Relaxed surfaces of ZnO (F-43m)

Miller indices refer to the conventional cell with roughly a = 4.5 Å. A slab's termination, or an adsorbate's site, needn't be the most stable one. Unless it was free, the lattice is the bulk crystal's, which may come from another functional.

A (110) slab (10 O and 10 Zn atoms), relaxed in r2SCAN+rVV10:
20
Lattice="3.2095 0 0 0 4.5389 0 0 0 28.3827" pbc="T T F"
O 1.605 1.092 6.962
Zn 0 0.205 7.196
Zn 1.605 2.261 8.524
O 0 3.378 8.578
O 1.605 1.119 10.164
Zn 0 4.523 10.2
Zn 1.605 2.243 11.773
O 0 3.38 11.79
O 1.605 1.112 13.384
Zn 0 4.516 13.395
Zn 1.605 2.247 14.988
O 0 3.382 14.999
O 1.605 1.111 16.593
Zn 0 4.512 16.61
Zn 1.605 2.253 18.182
O 0 3.388 18.218
O 1.605 1.109 19.804
Zn 0 4.531 19.859
Zn 1.605 2.475 21.187
O 0 3.362 21.421

A (110) slab (14 O and 14 Zn atoms), relaxed in r2SCAN+rVV10 with the first 8 atoms held:
28
Lattice="3.2095 0 0 0 4.5389 0 0 0 34.8016" pbc="T T F"
Zn 1.605 2.269 14.994
O 0 3.404 14.994
Zn 0 0 16.598
O 1.605 1.135 16.598
Zn 1.605 2.269 18.203
O 0 3.404 18.203
Zn 0 0 19.808
O 1.605 1.135 19.808
O 1.605 1.116 6.96
Zn 0 0.229 7.195
Zn 1.605 2.283 8.523
O 0 3.401 8.577
Zn 0 0.007 10.199
O 1.605 1.142 10.166
Zn 1.605 2.267 11.775
O 0 3.404 11.789
Zn 0 0.002 13.393
O 1.605 1.138 13.387
Zn 1.605 2.272 21.409
O 0 3.407 21.415
O 1.605 1.135 23.012
Zn 0 4.536 23.027
Zn 1.605 2.276 24.602
O 0 3.412 24.636
O 1.605 1.132 26.225
Zn 0 0.014 26.279
Zn 1.605 2.498 27.606
O 0 3.386 27.842
